Relaxed structures from a DFT study of interstitial N at the coincidence interface of Pnma NiSi(010) with Ta-terminated WC-type TaN(0001)

They can include metastable forms and reference structures, such as a clean host or a free molecule. Learned potentials proposed many of the starting structures, and made any amorphous part.

A periodic cell (N58Ni72Si72Ta76), relaxed in r2SCAN with the first 58 atoms held:
278
Lattice="5.1101 5.5699 0 -15.3303 11.1397 0 -0.7997 1.3897 23.2833" pbc="T T T"
Ni -5.706 10.782 0.133
Si 3.203 4.311 0.188
Ni 1.537 6.147 0.25
Si -11.714 9.911 0.244
Ni -13.407 11.469 0.21
Si -9.02 13.521 0.212
Ni -1.057 0.913 0.331
Si 0.641 2.353 0.281
Si -1.726 4.547 0.31
Si -9.802 7.371 0.289
Si -7.123 8.72 0.261
Ni -8.191 11.133 0.304
Ni -10.764 12.067 0.304
Ni -5.947 6.6 0.428
Ni -0.877 6.773 0.406
Si -4.217 8.342 0.368
Si -1.801 9.191 0.352
Ni -3.2 11.145 0.428
Ni -3.438 6.082 0.469
Si 0.846 8.458 0.471
N -1.903 2.437 19.924
N 2.139 5.364 19.903
N 0.242 7.666 19.917
N -12.416 11.509 19.925
N -9.488 11.824 19.906
N -6.497 12.125 19.926
N -14.309 13.854 19.919
N -11.359 14.149 19.904
N -8.415 14.457 19.9
N -10.294 16.795 19.917
N -3.801 4.75 19.964
N -0.84 5.051 19.951
N -5.695 7.109 19.98
N -2.747 7.384 19.996
N -10.554 9.184 19.959
N -7.588 9.476 19.951
N -4.634 9.766 19.971
N -1.7 10.045 20.001
N -3.565 12.411 19.983
Ta 1.862 7.042 21.324
Ta -7.904 11.197 21.326
Ta -9.766 13.466 21.331
Ta -0.34 1.745 21.382
Ta 0.819 4.392 21.363
Ta -4.139 6.348 21.449
Ta -1.116 6.737 21.421
Ta -5.986 8.781 21.414
Ta -0.087 9.301 21.376
Ta -4.951 11.445 21.409
Ta -12.706 13.131 21.354
Ta -6.839 13.784 21.362
Ta -11.604 15.769 21.408
Ta -8.736 16.132 21.385
Ta -2.147 4.115 21.474
Ta -7.13 6.185 21.466
Ta -8.928 8.512 21.467
Ta -3.072 9.076 21.471
Ta -10.824 10.837 21.452
Ni -10.799 14.229 1.743
Si -7.136 12.47 1.81
Si -12.505 12.724 1.819
Si -9.954 16.38 1.75
Ni 1.777 3.73 1.891
Si 0.143 5.356 1.936
Si 2.619 7.232 1.947
Si -9.842 10.759 1.92
Ni -8.216 14.834 1.856
Ni -0.774 3.16 1.951
Ni -10.762 8.627 1.971
Ni -3.247 3.914 2.138
Si -4.974 5.399 2.11
Si -7.448 6.969 2.126
Ni -5.745 8.62 2.127
Si -2.355 7.167 2.157
Ni -0.651 8.717 2.225
Ni -8.215 9.218 2.198
Si -4.836 10.805 2.185
Ni -3.182 9.316 2.259
Ni -0.757 0.959 3.445
Si 3.488 4.335 3.444
Si 0.932 2.459 3.545
Ni -13.491 11.417 3.5
Ni -10.903 12.116 3.483
Si -9.213 13.614 3.496
Ni 1.802 5.894 3.617
Si -11.784 9.92 3.561
Ni -8.343 11.428 3.629
Si -1.596 4.435 3.703
Si -9.28 8 3.731
Ni -3.31 5.907 3.817
Ni -0.728 6.596 3.753
Si 0.958 8.114 3.789
Si -6.683 9.873 3.803
Ni -5.84 12.082 3.76
Ni -5.86 6.56 3.887
Si -4.202 8.081 3.865
Si -1.585 9.955 3.872
Ni -3.3 11.407 3.864
Si -12.528 12.707 5.147
Ni -10.857 14.23 5.141
Si -10.001 16.412 5.127
Ni -0.601 3.113 5.244
Ni 1.942 3.756 5.206
Si 2.837 7.173 5.23
Si -10.014 10.853 5.221
Ni -8.313 14.904 5.203
Si 0.285 5.297 5.331
Ni -10.895 8.658 5.316
Si -7.473 12.725 5.3
Ni -3.159 3.802 5.432
Ni -8.347 9.316 5.369
Si -4.873 5.297 5.525
Si -7.468 7.139 5.517
Si -2.309 7.179 5.455
Ni -0.619 8.688 5.501
Ni -3.209 9.331 5.526
Si -4.928 10.822 5.481
Ni -5.78 8.652 5.561
Ni -0.679 0.99 6.812
Ni -13.502 11.458 6.819
Si 0.972 2.528 6.915
Ni 1.938 5.894 6.915
Si -11.825 9.939 6.943
Ni -8.486 11.465 6.931
Ni -10.984 12.141 6.873
Si -9.312 13.676 6.874
Si -11.782 15.448 6.872
Si -1.46 4.426 6.978
Ni -0.611 6.598 7.04
Si -9.383 8.041 7.034
Ni -3.216 5.884 7.119
Si 1.073 8.089 7.108
Si -6.836 9.937 7.143
Ni -3.336 11.403 7.142
Ni -5.95 12.129 7.077
Ni -5.853 6.554 7.205
Si -4.154 8.075 7.226
Si -1.597 9.92 7.228
Si -10.01 16.467 8.446
Ni -8.332 14.965 8.531
Ni -0.475 3.267 8.632
Ni 2.011 3.726 8.556
Si 3.027 7.092 8.586
Ni -8.468 9.271 8.639
Si -10.049 10.944 8.595
Si -12.549 12.66 8.555
Si -7.646 12.76 8.623
Ni -10.835 14.223 8.59
Ni -2.991 3.801 8.662
Si 0.524 5.434 8.706
Si -2.161 7.158 8.683
Ni -11.028 8.692 8.747
Si -4.814 5.317 8.838
Si -7.581 7.17 8.797
Ni -5.857 8.673 8.784
Ni -0.434 8.681 8.848
Si -4.983 10.931 8.763
Ni -3.232 9.352 8.891
Ni -13.651 11.501 10.183
Ni -3.052 5.808 10.312
Ni 2.269 5.622 10.404
Ni -5.972 6.675 10.411
Ni -11.107 12.163 10.359
Si 0.85 2.612 10.469
Si -0.985 4.661 10.514
Si -9.872 7.732 10.523
Si -12.052 9.953 10.513
Ni -6.51 11.948 10.523
Si -12.079 14.58 10.491
Si -9.486 14.73 10.489
Ni -1.7 2.465 10.634
Si 4.493 5.988 10.591
Ni 0.104 6.712 10.593
Si -4.209 7.957 10.576
Si 1.256 8.663 10.599
Si -7.324 9.681 10.6
Si -1.607 10.128 10.578
Ni -3.308 11.617 10.569
Si -8.812 12.197 10.642
Ni -9.707 9.983 10.677
Ni -1.975 7.966 10.752
Ni -5.059 9.967 10.758
N -3.892 4.619 11.573
Ta -12.728 13.17 12.63
Ta 0.728 4.391 12.66
Ta -4.133 6.343 12.741
Ta 1.826 6.955 12.707
Ta -13.784 10.513 12.692
Ta -9.749 13.474 12.733
Ta -6.72 13.794 12.67
Ta -11.639 15.818 12.735
Ta -0.321 1.739 12.79
Ta -2.277 4.046 12.777
Ta -7.052 6.112 12.786
Ta -1.189 6.645 12.77
Ta -8.822 8.496 12.762
Ta -5.967 8.738 12.765
Ta -3.097 9.133 12.759
Ta -0.18 9.289 12.807
Ta -10.8 10.9 12.766
Ta -7.843 11.147 12.778
Ta -4.917 11.471 12.776
N -1.939 2.4 14.2
N 1.029 2.721 14.181
N -3.864 4.736 14.249
N -0.878 5.031 14.21
N 2.096 5.341 14.174
N -8.644 6.819 14.235
N -5.689 7.09 14.237
N -2.785 7.39 14.2
N 0.179 7.655 14.207
N -10.511 9.177 14.177
N -7.541 9.464 14.232
N -4.649 9.763 14.223
N -1.692 10.028 14.244
N -12.421 11.504 14.162
N -9.439 11.811 14.214
N -6.485 12.119 14.205
N -11.362 14.142 14.163
N -8.36 14.448 14.166
N -10.264 16.779 14.192
Ta -0.327 1.732 15.622
Ta -2.222 4.065 15.642
Ta 0.745 4.367 15.599
Ta -1.158 6.702 15.64
Ta 1.814 7.003 15.61
Ta -8.924 8.487 15.642
Ta -10.809 10.832 15.62
Ta -7.845 11.131 15.635
Ta -12.698 13.17 15.588
Ta -9.734 13.471 15.607
Ta -6.769 13.771 15.603
Ta -11.625 15.803 15.606
Ta -8.659 16.105 15.601
Ta -7.056 6.13 15.667
Ta -4.107 6.414 15.655
Ta -5.974 8.771 15.655
Ta -3.034 9.054 15.655
Ta -0.082 9.338 15.661
Ta -4.894 11.419 15.65
N 2.096 5.346 17.044
N -12.424 11.513 17.047
N -14.305 13.857 17.047
N -11.352 14.149 17.039
N -8.387 14.451 17.044
N -10.271 16.783 17.05
N -1.938 2.417 17.064
N -3.829 4.756 17.095
N -0.866 5.05 17.075
N -5.706 7.106 17.108
N -2.757 7.396 17.101
N 0.205 7.684 17.078
N -10.54 9.175 17.066
N -7.582 9.463 17.085
N -4.627 9.751 17.099
N -1.681 10.036 17.111
N -9.466 11.809 17.058
N -6.503 12.112 17.069
N -3.548 12.398 17.1
Ta -0.326 1.742 18.497
Ta -2.208 4.08 18.533
Ta 0.754 4.375 18.497
Ta -1.138 6.712 18.531
Ta 1.83 7.012 18.49
Ta -8.934 8.493 18.54
Ta -5.978 8.775 18.542
Ta -0.062 9.349 18.534
Ta -10.821 10.831 18.515
Ta -7.86 11.129 18.502
Ta -4.901 11.422 18.535
Ta -12.702 13.174 18.484
Ta -9.746 13.474 18.479
Ta -6.783 13.773 18.503
Ta -11.624 15.812 18.492
Ta -8.666 16.109 18.494
Ta -7.056 6.135 18.561
Ta -4.096 6.42 18.554
Ta -3.022 9.061 18.56

A periodic cell (N58Ni72Si72Ta76), relaxed in r2SCAN with the first 58 atoms held:
278
Lattice="5.1101 5.5699 0 -15.3303 11.1397 0 -0.7997 1.3897 23.2833" pbc="T T T"
Ni -5.706 10.782 0.133
Si 3.203 4.311 0.188
Ni 1.537 6.147 0.25
Si -11.714 9.911 0.244
Ni -13.407 11.469 0.21
Si -9.02 13.521 0.212
Ni -1.057 0.913 0.331
Si 0.641 2.353 0.281
Si -1.726 4.547 0.31
Si -9.802 7.371 0.289
Si -7.123 8.72 0.261
Ni -8.191 11.133 0.304
Ni -10.764 12.067 0.304
Ni -5.947 6.6 0.428
Ni -0.877 6.773 0.406
Si -4.217 8.342 0.368
Si -1.801 9.191 0.352
Ni -3.2 11.145 0.428
Ni -3.438 6.082 0.469
Si 0.846 8.458 0.471
N -1.903 2.437 19.924
N 2.139 5.364 19.903
N 0.242 7.666 19.917
N -12.416 11.509 19.925
N -9.488 11.824 19.906
N -6.497 12.125 19.926
N -14.309 13.854 19.919
N -11.359 14.149 19.904
N -8.415 14.457 19.9
N -10.294 16.795 19.917
N -3.801 4.75 19.964
N -0.84 5.051 19.951
N -5.695 7.109 19.98
N -2.747 7.384 19.996
N -10.554 9.184 19.959
N -7.588 9.476 19.951
N -4.634 9.766 19.971
N -1.7 10.045 20.001
N -3.565 12.411 19.983
Ta 1.862 7.042 21.324
Ta -7.904 11.197 21.326
Ta -9.766 13.466 21.331
Ta -0.34 1.745 21.382
Ta 0.819 4.392 21.363
Ta -4.139 6.348 21.449
Ta -1.116 6.737 21.421
Ta -5.986 8.781 21.414
Ta -0.087 9.301 21.376
Ta -4.951 11.445 21.409
Ta -12.706 13.131 21.354
Ta -6.839 13.784 21.362
Ta -11.604 15.769 21.408
Ta -8.736 16.132 21.385
Ta -2.147 4.115 21.474
Ta -7.13 6.185 21.466
Ta -8.928 8.512 21.467
Ta -3.072 9.076 21.471
Ta -10.824 10.837 21.452
Ni -10.802 14.218 1.742
Si -9.959 16.37 1.75
Si -7.147 12.462 1.816
Si -12.507 12.709 1.827
Ni -0.785 3.142 1.944
Ni 1.773 3.713 1.894
Si 0.133 5.337 1.928
Si 2.616 7.212 1.948
Si -9.851 10.75 1.918
Ni -8.221 14.823 1.861
Ni -10.775 8.618 1.97
Ni -3.261 3.892 2.145
Si -4.992 5.376 2.098
Si -7.467 6.956 2.123
Ni -5.765 8.602 2.128
Si -2.367 7.153 2.157
Ni -0.667 8.695 2.224
Ni -8.237 9.198 2.192
Si -4.862 10.787 2.187
Ni -3.204 9.3 2.252
Si 3.487 4.309 3.444
Ni -0.77 0.933 3.454
Si 0.922 2.426 3.534
Ni -13.5 11.391 3.505
Ni -10.91 12.095 3.491
Si -9.224 13.599 3.501
Ni 1.785 5.855 3.6
Si -11.794 9.896 3.573
Ni -8.361 11.41 3.633
Si -1.615 4.403 3.696
Si -9.304 7.982 3.732
Ni -3.338 5.876 3.8
Ni -0.756 6.561 3.752
Si 0.936 8.064 3.77
Si -6.711 9.849 3.803
Ni -5.863 12.06 3.766
Ni -5.891 6.531 3.877
Si -4.232 8.052 3.853
Si -1.623 9.928 3.863
Ni -3.331 11.384 3.857
Si -10.012 16.381 5.132
Ni -0.626 3.06 5.228
Ni 1.928 3.721 5.188
Si 2.805 7.125 5.226
Si -10.03 10.826 5.231
Si -12.537 12.673 5.154
Ni -10.871 14.2 5.151
Ni -8.328 14.872 5.221
Si 0.253 5.239 5.309
Ni -10.912 8.63 5.33
Si -7.489 12.692 5.317
Ni -3.203 3.751 5.402
Si -2.364 7.141 5.441
Ni -8.367 9.287 5.379
Si -4.917 5.242 5.492
Si -7.506 7.112 5.507
Ni -0.664 8.637 5.475
Ni -3.253 9.291 5.524
Si -4.961 10.79 5.482
Ni -5.812 8.62 5.556
Ni -0.7 0.963 6.806
Ni -13.514 11.424 6.827
Si 0.965 2.495 6.899
Si -1.528 4.356 6.941
Ni 1.892 5.829 6.899
Ni -8.504 11.422 6.947
Ni -11.003 12.1 6.894
Si -9.337 13.641 6.888
Si -11.815 15.408 6.881
Ni -0.686 6.522 6.99
Si -9.401 8.006 7.05
Si -11.835 9.895 6.968
Ni -3.278 5.822 7.082
Si 1.002 8.004 7.058
Ni -3.364 11.366 7.143
Ni -5.969 12.088 7.092
Ni -5.901 6.507 7.159
Si -4.192 8.013 7.232
Si -6.866 9.882 7.164
Si -1.665 9.855 7.197
Si -10.037 16.423 8.43
Ni -8.353 14.934 8.537
Ni -0.539 3.186 8.592
Ni -3.116 3.724 8.633
Ni 1.956 3.697 8.583
Si 2.975 7.005 8.561
Si -10.061 10.891 8.617
Si -12.578 12.635 8.566
Si -7.674 12.73 8.628
Ni -10.871 14.19 8.6
Si -4.93 5.189 8.742
Si 0.472 5.381 8.672
Si -2.24 6.976 8.747
Ni -8.489 9.191 8.691
Si -4.986 10.87 8.748
Si -7.558 7.086 8.83
Ni -11.05 8.635 8.792
Ni -5.877 8.62 8.809
Ni -0.567 8.556 8.758
Ni -3.258 9.271 8.896
Si -1.489 4.586 10.093
Ni -13.686 11.457 10.17
Si 0.823 2.503 10.425
Ni -3.441 5.625 10.385
Ni 2.221 5.61 10.406
Ni -5.906 6.506 10.428
Ni -11.123 12.139 10.364
Ni -0.021 6.638 10.505
Si -9.779 7.666 10.504
Si -12.07 9.937 10.525
Ni -6.508 11.976 10.509
Si -12.122 14.578 10.505
Si -9.527 14.713 10.493
Ni -1.795 2.363 10.599
Si 4.457 5.937 10.584
Si -4.299 7.959 10.597
Si 1.097 8.598 10.598
Si -7.337 9.705 10.612
Si -1.516 9.969 10.601
Ni -3.232 11.503 10.587
Si -8.832 12.162 10.645
Ni -9.735 9.935 10.703
Ni -2.112 7.835 10.789
Ni -5.08 9.988 10.758
N -0.757 5.115 11.582
Ta -12.716 13.154 12.635
Ta -2.239 4.096 12.718
Ta 0.782 4.396 12.708
Ta 1.835 7.013 12.699
Ta -0.082 9.371 12.746
Ta -13.78 10.507 12.696
Ta -9.734 13.462 12.736
Ta -6.702 13.797 12.666
Ta -11.624 15.814 12.742
Ta -0.324 1.739 12.764
Ta -7.024 6.119 12.788
Ta -4.08 6.448 12.778
Ta -1.153 6.701 12.837
Ta -8.817 8.507 12.776
Ta -5.965 8.754 12.774
Ta -3.064 9.172 12.754
Ta -10.796 10.9 12.773
Ta -7.829 11.161 12.784
Ta -4.9 11.481 12.774
N -1.932 2.428 14.176
N 1.036 2.726 14.177
N -3.819 4.775 14.216
N -0.858 5.05 14.223
N 2.11 5.361 14.176
N -8.63 6.833 14.238
N -5.678 7.115 14.247
N -2.752 7.429 14.23
N 0.216 7.699 14.212
N -10.502 9.182 14.185
N -7.534 9.473 14.24
N -4.635 9.778 14.224
N -1.678 10.059 14.239
N -12.415 11.502 14.169
N -9.431 11.812 14.22
N -6.472 12.126 14.207
N -11.35 14.14 14.162
N -8.352 14.45 14.168
N -10.26 16.783 14.194
Ta -0.318 1.742 15.613
Ta -2.208 4.082 15.63
Ta 0.757 4.377 15.609
Ta 1.83 7.019 15.609
Ta -8.916 8.495 15.647
Ta -0.055 9.362 15.643
Ta -10.804 10.834 15.625
Ta -7.837 11.137 15.64
Ta -12.692 13.172 15.589
Ta -9.727 13.473 15.61
Ta -6.762 13.775 15.606
Ta -11.617 15.81 15.608
Ta -8.655 16.109 15.603
Ta -7.042 6.146 15.67
Ta -4.087 6.433 15.658
Ta -1.134 6.727 15.658
Ta -5.963 8.785 15.661
Ta -3.014 9.076 15.659
Ta -4.884 11.429 15.652
N 2.106 5.356 17.047
N -12.42 11.516 17.048
N -14.299 13.86 17.047
N -11.347 14.151 17.039
N -8.382 14.454 17.046
N -10.267 16.79 17.049
N -1.928 2.429 17.059
N -3.816 4.767 17.092
N -0.858 5.059 17.077
N -5.695 7.117 17.11
N -2.745 7.41 17.107
N 0.221 7.704 17.08
N -10.536 9.178 17.07
N -7.575 9.469 17.089
N -4.617 9.761 17.102
N -1.666 10.047 17.109
N -9.461 11.812 17.061
N -6.496 12.116 17.072
N -3.54 12.405 17.103
Ta -0.323 1.745 18.495
Ta -2.202 4.085 18.531
Ta 0.758 4.379 18.498
Ta -1.132 6.719 18.533
Ta 1.836 7.019 18.489
Ta -8.931 8.496 18.541
Ta -5.973 8.78 18.544
Ta -0.055 9.356 18.53
Ta -10.819 10.833 18.517
Ta -7.856 11.132 18.503
Ta -4.897 11.425 18.536
Ta -12.699 13.176 18.484
Ta -9.744 13.475 18.48
Ta -6.78 13.776 18.504
Ta -11.621 15.815 18.492
Ta -8.664 16.111 18.494
Ta -7.051 6.14 18.561
Ta -4.09 6.425 18.555
Ta -3.015 9.067 18.561

A periodic cell (N58Ni72Si72Ta76), relaxed in r2SCAN with the first 58 atoms held:
278
Lattice="5.1101 5.5699 0 -15.3303 11.1397 0 -0.7997 1.3897 23.2833" pbc="T T T"
Ni -5.706 10.782 0.133
Si 3.203 4.311 0.188
Ni 1.537 6.147 0.25
Si -11.714 9.911 0.244
Ni -13.407 11.469 0.21
Si -9.02 13.521 0.212
Ni -1.057 0.913 0.331
Si 0.641 2.353 0.281
Si -1.726 4.547 0.31
Si -9.802 7.371 0.289
Si -7.123 8.72 0.261
Ni -8.191 11.133 0.304
Ni -10.764 12.067 0.304
Ni -5.947 6.6 0.428
Ni -0.877 6.773 0.406
Si -4.217 8.342 0.368
Si -1.801 9.191 0.352
Ni -3.2 11.145 0.428
Ni -3.438 6.082 0.469
Si 0.846 8.458 0.471
N -1.903 2.437 19.924
N 2.139 5.364 19.903
N 0.242 7.666 19.917
N -12.416 11.509 19.925
N -9.488 11.824 19.906
N -6.497 12.125 19.926
N -14.309 13.854 19.919
N -11.359 14.149 19.904
N -8.415 14.457 19.9
N -10.294 16.795 19.917
N -3.801 4.75 19.964
N -0.84 5.051 19.951
N -5.695 7.109 19.98
N -2.747 7.384 19.996
N -10.554 9.184 19.959
N -7.588 9.476 19.951
N -4.634 9.766 19.971
N -1.7 10.045 20.001
N -3.565 12.411 19.983
Ta 1.862 7.042 21.324
Ta -7.904 11.197 21.326
Ta -9.766 13.466 21.331
Ta -0.34 1.745 21.382
Ta 0.819 4.392 21.363
Ta -4.139 6.348 21.449
Ta -1.116 6.737 21.421
Ta -5.986 8.781 21.414
Ta -0.087 9.301 21.376
Ta -4.951 11.445 21.409
Ta -12.706 13.131 21.354
Ta -6.839 13.784 21.362
Ta -11.604 15.769 21.408
Ta -8.736 16.132 21.385
Ta -2.147 4.115 21.474
Ta -7.13 6.185 21.466
Ta -8.928 8.512 21.467
Ta -3.072 9.076 21.471
Ta -10.824 10.837 21.452
Ni -10.805 14.22 1.744
Si -9.961 16.37 1.745
Si -7.158 12.472 1.82
Si -12.51 12.713 1.825
Ni -0.784 3.147 1.942
Ni 1.772 3.715 1.893
Si 0.135 5.341 1.93
Si 2.614 7.218 1.948
Si -9.85 10.753 1.919
Ni -8.221 14.825 1.861
Ni -10.772 8.62 1.971
Ni -3.26 3.899 2.144
Si -4.986 5.386 2.103
Si -7.461 6.966 2.122
Ni -5.757 8.614 2.126
Si -2.363 7.165 2.153
Ni -0.662 8.706 2.226
Ni -8.229 9.208 2.195
Si -4.85 10.8 2.187
Ni -3.194 9.312 2.259
Ni -0.77 0.939 3.446
Si 3.48 4.312 3.446
Si 0.92 2.433 3.537
Ni -13.504 11.393 3.499
Ni -10.913 12.099 3.487
Si -9.224 13.599 3.498
Ni 1.787 5.862 3.605
Si -11.794 9.901 3.571
Ni -8.358 11.415 3.634
Si -1.61 4.412 3.694
Si -9.297 7.994 3.734
Ni -3.328 5.894 3.797
Ni -0.751 6.572 3.754
Si 0.937 8.078 3.776
Si -6.699 9.863 3.803
Ni -5.857 12.075 3.761
Ni -5.878 6.55 3.877
Si -4.222 8.07 3.858
Si -1.605 9.947 3.869
Ni -3.318 11.402 3.862
Ni -10.874 14.202 5.145
Si -10.021 16.39 5.134
Ni -0.627 3.071 5.237
Ni 1.926 3.717 5.198
Si 2.809 7.14 5.219
Si -10.03 10.835 5.23
Si -12.539 12.667 5.153
Ni -8.332 14.877 5.212
Si 0.257 5.243 5.304
Ni -10.911 8.641 5.328
Si -7.488 12.704 5.313
Ni -3.189 3.771 5.395
Si -2.347 7.163 5.445
Ni -8.361 9.304 5.376
Si -4.89 5.28 5.507
Si -7.482 7.133 5.513
Ni -0.647 8.669 5.492
Ni -3.237 9.318 5.52
Si -4.951 10.816 5.484
Ni -5.796 8.646 5.56
Ni -0.727 0.955 6.827
Ni -13.527 11.409 6.823
Si 0.958 2.454 6.882
Ni 1.9 5.839 6.88
Ni -8.503 11.44 6.946
Ni -11.002 12.103 6.888
Si -9.34 13.656 6.884
Si -11.8 15.413 6.875
Si -1.525 4.357 6.966
Ni -0.652 6.551 6.978
Si -9.401 8.032 7.047
Si -11.843 9.896 6.969
Ni -3.24 5.845 7.11
Si 1.028 8.055 7.079
Ni -3.351 11.4 7.138
Ni -5.969 12.116 7.093
Ni -5.863 6.547 7.19
Si -4.16 8.051 7.234
Si -6.856 9.912 7.159
Si -1.633 9.927 7.189
Ni 1.977 3.643 8.534
Si 0.418 5.228 8.543
Si -10.054 16.446 8.469
Ni -0.545 3.111 8.569
Si 2.906 7.01 8.596
Si -10.066 10.912 8.616
Si -12.573 12.596 8.568
Si -7.682 12.747 8.632
Ni -10.867 14.186 8.598
Ni -8.369 14.954 8.552
Ni -3.061 3.723 8.684
Si -2.158 7.037 8.711
Ni -0.533 8.685 8.749
Ni -8.486 9.228 8.679
Si -4.978 10.905 8.749
Si -4.819 5.278 8.819
Si -7.558 7.131 8.816
Ni -11.061 8.658 8.8
Ni -5.861 8.655 8.799
Ni -3.233 9.33 8.873
Ni -0.202 6.525 10.171
Ni -13.718 11.502 10.23
Si 0.798 2.616 10.446
Si -1.115 4.563 10.445
Ni 2.13 5.545 10.378
Ni -3.157 5.681 10.393
Ni -5.906 6.591 10.415
Ni -11.134 12.149 10.37
Si -9.806 7.68 10.513
Si -12.088 9.966 10.528
Ni -6.524 11.984 10.517
Si -12.123 14.563 10.49
Si -9.546 14.736 10.511
Ni -1.842 2.429 10.62
Si 4.353 5.976 10.562
Si -4.277 7.992 10.567
Si -7.336 9.711 10.608
Si -1.493 10.053 10.62
Ni -3.234 11.551 10.575
Si -8.843 12.176 10.648
Si -3.95 3.364 10.677
Ni -2.116 7.916 10.745
Ni -9.742 9.947 10.7
Ni -5.074 10.011 10.756
N 0.239 7.673 11.577
Ta -12.725 13.149 12.64
Ta -0.327 1.714 12.75
Ta 0.719 4.354 12.658
Ta -4.077 6.447 12.749
Ta 1.828 6.986 12.706
Ta -3.069 9.177 12.749
Ta -13.761 10.492 12.71
Ta -9.735 13.463 12.745
Ta -6.702 13.798 12.67
Ta -11.647 15.795 12.723
Ta -2.249 4.084 12.756
Ta -7.023 6.137 12.789
Ta -1.132 6.691 12.772
Ta -8.815 8.51 12.773
Ta -5.956 8.759 12.77
Ta -0.121 9.36 12.833
Ta -10.79 10.901 12.776
Ta -7.828 11.16 12.784
Ta -4.897 11.488 12.777
N -1.936 2.403 14.183
N 1.029 2.717 14.162
N -3.833 4.775 14.227
N -0.863 5.041 14.201
N 2.098 5.338 14.159
N -8.629 6.837 14.242
N -5.674 7.116 14.242
N -2.744 7.418 14.206
N 0.201 7.684 14.238
N -10.501 9.182 14.186
N -7.531 9.475 14.238
N -4.634 9.778 14.224
N -1.679 10.063 14.25
N -12.415 11.498 14.174
N -9.431 11.809 14.224
N -6.473 12.127 14.208
N -11.353 14.134 14.163
N -8.349 14.442 14.179
N -10.259 16.771 14.178
Ta -0.324 1.732 15.607
Ta -2.213 4.075 15.63
Ta 0.749 4.371 15.59
Ta -1.14 6.715 15.646
Ta 1.825 7.006 15.613
Ta -8.915 8.495 15.648
Ta -10.805 10.832 15.627
Ta -7.837 11.136 15.64
Ta -12.696 13.169 15.587
Ta -9.73 13.471 15.613
Ta -6.762 13.774 15.609
Ta -11.622 15.804 15.598
Ta -8.657 16.104 15.604
Ta -7.043 6.147 15.673
Ta -4.086 6.431 15.652
Ta -5.961 8.785 15.659
Ta -3.016 9.072 15.655
Ta -0.061 9.361 15.666
Ta -4.883 11.429 15.653
N 2.101 5.347 17.042
N -12.422 11.514 17.049
N -14.304 13.858 17.039
N -11.35 14.15 17.038
N -8.384 14.452 17.048
N -10.271 16.785 17.046
N -1.931 2.423 17.058
N -3.815 4.766 17.096
N -0.859 5.055 17.073
N -5.695 7.117 17.109
N -2.745 7.407 17.102
N 0.214 7.695 17.08
N -10.536 9.177 17.072
N -7.574 9.469 17.09
N -4.616 9.759 17.101
N -1.67 10.047 17.113
N -9.462 11.811 17.063
N -6.496 12.115 17.073
N -3.54 12.405 17.104
Ta -0.324 1.743 18.492
Ta -2.203 4.083 18.53
Ta 0.756 4.376 18.494
Ta -1.133 6.715 18.531
Ta 1.835 7.014 18.488
Ta -8.931 8.496 18.542
Ta -5.973 8.779 18.544
Ta -0.056 9.354 18.534
Ta -10.819 10.833 18.517
Ta -7.857 11.132 18.504
Ta -4.896 11.425 18.536
Ta -12.701 13.175 18.483
Ta -9.745 13.475 18.481
Ta -6.781 13.775 18.506
Ta -11.623 15.813 18.489
Ta -8.665 16.11 18.495
Ta -7.051 6.14 18.562
Ta -4.09 6.424 18.554
Ta -3.016 9.065 18.561
